Relaxed structures: P6/mmm YB2(11-20) on C2/m Al2O3(100)

3 cells of YB2(11-20) on 4 of Al2O3(100), with [1-100] along [001]; the film is strained by +0.3% and −1.7% in the plane and +0.3% along its normal. The learned potential PET-MAD placed the film on the substrate, for up to three pairs of terminations. DFT then relaxed up to 6 Å on each side of the interface, with the rest of the substrate held and the rest of the film rigid, and the same atoms of each slab alone.

The interface (64 Al, 42 B, 96 O and 21 Y atoms), relaxed in r2SCAN+rVV10:
223
Lattice="0 5.6097 0 -11.6114 0 0 0 0 48" pbc="T T F"
O -10.16 1.139 7.192
O -7.257 1.139 7.192
O -4.354 1.139 7.192
O -1.451 1.139 7.192
O -10.161 4.311 7.217
O -7.258 4.311 7.217
O -4.355 4.311 7.217
O -1.452 4.311 7.217
Al -8.708 5.534 7.45
Al -5.805 5.534 7.45
Al -2.902 5.534 7.45
Al 0 5.534 7.45
Al -10.159 2.719 8.03
Al -7.256 2.719 8.03
Al -4.354 2.719 8.03
Al -1.451 2.719 8.03
O -8.708 2.703 9.046
O -5.805 2.703 9.046
O -2.902 2.703 9.046
O 0.001 2.703 9.046
O -8.708 5.559 9.269
O -5.805 5.559 9.269
O -2.902 5.559 9.269
O 0.001 5.559 9.269
Al -10.159 5.522 10.236
Al -7.256 5.522 10.236
Al -4.354 5.522 10.236
Al -1.451 5.522 10.236
Al -8.708 2.798 10.927
Al -5.805 2.798 10.927
Al -2.902 2.798 10.927
Al 0.001 2.798 10.927
O -10.159 3.965 11.02
O -7.256 3.965 11.02
O -4.354 3.965 11.02
O -1.451 3.965 11.02
O -10.159 1.454 11.125
O -7.256 1.454 11.125
O -4.353 1.454 11.125
O -1.451 1.454 11.125
O -8.709 2.636 12.873
O -5.806 2.636 12.873
O -2.903 2.636 12.873
O 0 2.636 12.873
O -8.709 0.106 13.001
O -5.806 0.106 13.001
O -2.903 0.106 13.001
O 0 0.106 13.001
Al -10.16 1.284 13.043
Al -7.257 1.284 13.043
Al -4.354 1.284 13.043
Al -1.451 1.284 13.043
Al -8.709 4.162 13.811
Al -5.806 4.162 13.811
Al -2.903 4.162 13.811
Al 0 4.162 13.811
O -10.16 4.113 14.793
O -7.257 4.113 14.793
O -4.354 4.113 14.793
O -1.451 4.113 14.793
O -10.16 1.406 14.902
O -7.257 1.406 14.902
O -4.354 1.406 14.902
O -1.451 1.406 14.902
Al -8.709 1.357 15.884
Al -5.806 1.357 15.884
Al -2.903 1.357 15.884
Al 0 1.357 15.884
Al -10.16 4.235 16.652
Al -7.257 4.235 16.652
Al -4.354 4.235 16.652
Al -1.451 4.235 16.652
O -8.709 5.413 16.694
O -5.806 5.413 16.694
O -2.903 5.413 16.694
O 0 5.413 16.694
O -8.709 2.883 16.822
O -5.806 2.883 16.822
O -2.903 2.883 16.822
O 0 2.883 16.822
O -10.16 4.061 18.575
O -7.257 4.061 18.575
O -4.354 4.061 18.575
O -1.451 4.061 18.575
O -10.16 1.531 18.703
O -7.257 1.531 18.703
O -4.354 1.531 18.703
O -1.451 1.531 18.703
Al -8.709 2.709 18.745
Al -5.806 2.709 18.745
Al -2.903 2.709 18.745
Al 0 2.709 18.745
Al -10.16 5.587 19.513
Al -7.257 5.587 19.513
Al -4.354 5.587 19.513
Al -1.451 5.587 19.513
O -8.709 5.538 20.495
O -5.806 5.538 20.495
O -2.903 5.538 20.495
O 0 5.538 20.495
O -8.709 2.831 20.604
O -5.806 2.831 20.604
O -2.903 2.831 20.604
O 0 2.831 20.604
Al -10.16 2.782 21.585
Al -7.257 2.782 21.585
Al -4.354 2.782 21.585
Al -1.451 2.782 21.585
Al -8.709 0.05 22.353
Al -5.806 0.05 22.353
Al -2.903 0.05 22.353
Al 0 0.05 22.353
O -10.16 1.228 22.395
O -7.257 1.228 22.395
O -4.354 1.228 22.395
O -1.451 1.228 22.395
O -10.16 4.308 22.523
O -7.257 4.308 22.523
O -4.354 4.308 22.523
O -1.451 4.308 22.523
O -8.708 5.479 24.254
O -5.785 5.488 24.286
O -2.902 5.497 24.324
O -0.02 5.488 24.285
O -8.708 2.966 24.363
O -5.785 2.952 24.42
O -0.02 2.952 24.419
Al -10.17 4.129 24.427
Al -7.247 4.129 24.427
O -2.903 2.934 24.481
Al -4.343 4.132 24.462
Al -1.462 4.132 24.462
Al -8.708 1.409 25.138
Al -5.758 1.401 25.244
Al -0.046 1.401 25.243
Al -2.903 1.391 25.363
O -10.15 1.357 26.132
O -7.267 1.357 26.133
O -4.373 1.358 26.333
O -1.431 1.357 26.332
O -10.156 4.263 26.268
O -7.26 4.263 26.269
O -4.357 4.257 26.34
O -1.448 4.257 26.34
Al -8.708 4.252 27.241
Al -11.588 4.216 27.268
Al -5.829 4.216 27.268
Al -2.902 4.197 27.308
Al -10.117 1.473 27.941
Al -7.3 1.473 27.943
O -8.709 2.672 28.023
O -11.523 2.676 28.136
O -5.894 2.676 28.137
O -8.709 0.149 28.223
O -11.435 0.095 28.275
O -5.982 0.094 28.276
O -2.901 0.087 28.31
Al -4.406 1.488 28.349
Al -1.399 1.487 28.347
O -2.902 2.696 28.252
Y -10.691 5.037 30.445
Y -6.716 5.037 30.446
Y -2.899 5.059 30.492
B -4.759 1.397 30.806
B -1.038 1.397 30.807
B -8.704 1.4 30.96
B -8.704 3.003 30.999
B -4.816 3.021 31.03
B -0.98 3.02 31.03
B -8.704 0.29 32.275
B -4.827 0.335 32.294
B -0.969 0.335 32.294
Y -10.643 2.185 32.344
Y -6.764 2.185 32.344
B -8.704 4.128 32.264
B -4.833 4.148 32.275
B -0.963 4.148 32.274
Y -2.898 2.2 32.403
Y -10.635 5.016 33.931
Y -6.773 5.016 33.931
Y -2.898 5.024 33.944
B -8.704 1.286 33.999
B -4.84 1.277 33.982
B -0.956 1.277 33.982
B -8.704 3.128 33.993
B -4.834 3.137 33.996
B -0.962 3.137 33.996
B -8.704 0.342 35.602
B -4.833 0.342 35.602
B -0.963 0.342 35.602
Y -10.639 2.218 35.602
Y -6.769 2.218 35.602
Y -2.898 2.218 35.602
B -8.704 4.094 35.602
B -4.833 4.094 35.602
B -0.963 4.094 35.602
B -8.704 1.293 37.22
B -4.834 1.293 37.22
B -0.963 1.293 37.22
B -8.705 3.144 37.221
B -4.835 3.144 37.221
B -0.964 3.144 37.221
Y -10.638 5.024 37.288
Y -6.768 5.024 37.288
Y -2.897 5.024 37.288
B -8.704 0.309 38.944
B -4.834 0.309 38.944
B -0.963 0.309 38.944
Y -10.638 2.219 38.871
Y -6.768 2.219 38.871
Y -2.897 2.219 38.871
B -8.706 4.125 38.942
B -4.836 4.125 38.942
B -0.965 4.125 38.942
B -8.702 1.387 40.316
B -4.832 1.387 40.316
B -0.961 1.387 40.316
B -8.702 3.05 40.316
B -4.832 3.05 40.316
B -0.961 3.05 40.316
Y -10.633 5.023 40.764
Y -6.762 5.023 40.764
Y -2.892 5.023 40.764

The strained slab of P6/mmm YB2(11-20) alone (42 B and 21 Y atoms), relaxed in r2SCAN+rVV10:
63
Lattice="0 5.6097 0 -11.6114 0 0 0 0 24" pbc="T T F"
Y -10.637 5.032 6.903
Y -6.767 5.032 6.903
Y -2.896 5.032 6.903
B -8.702 1.415 7.323
B -4.832 1.415 7.323
B -0.962 1.415 7.323
B -8.702 3.041 7.323
B -4.832 3.041 7.323
B -0.962 3.041 7.323
B -8.702 0.32 8.679
B -4.832 0.32 8.679
B -0.961 0.32 8.679
B -8.703 4.136 8.679
B -4.832 4.136 8.679
B -0.962 4.136 8.679
Y -10.638 2.228 8.757
Y -6.767 2.228 8.757
Y -2.897 2.228 8.757
Y -10.638 5.033 10.337
Y -6.767 5.033 10.337
Y -2.897 5.033 10.337
B -8.702 1.301 10.389
B -4.832 1.301 10.389
B -0.962 1.301 10.389
B -8.702 3.155 10.389
B -4.832 3.155 10.389
B -0.962 3.155 10.389
B -8.702 0.351 12
B -4.832 0.351 12
B -0.962 0.351 12
Y -10.638 2.228 12
Y -6.767 2.228 12
Y -2.897 2.228 12
B -8.703 4.104 12
B -4.832 4.104 12
B -0.962 4.104 12
B -8.703 1.303 13.618
B -4.832 1.303 13.618
B -0.962 1.303 13.618
B -8.704 3.154 13.619
B -4.833 3.154 13.619
B -0.963 3.154 13.619
Y -10.637 5.033 13.686
Y -6.766 5.033 13.686
Y -2.896 5.033 13.686
B -8.703 0.319 15.343
B -4.832 0.319 15.343
B -0.962 0.319 15.343
Y -10.637 2.228 15.269
Y -6.766 2.228 15.269
Y -2.896 2.228 15.269
B -8.705 4.135 15.34
B -4.834 4.135 15.34
B -0.964 4.135 15.34
B -8.701 1.397 16.714
B -4.83 1.397 16.714
B -0.96 1.397 16.714
B -8.701 3.06 16.715
B -4.83 3.06 16.715
B -0.96 3.06 16.715
Y -10.631 5.033 17.163
Y -6.761 5.033 17.163
Y -2.89 5.033 17.163
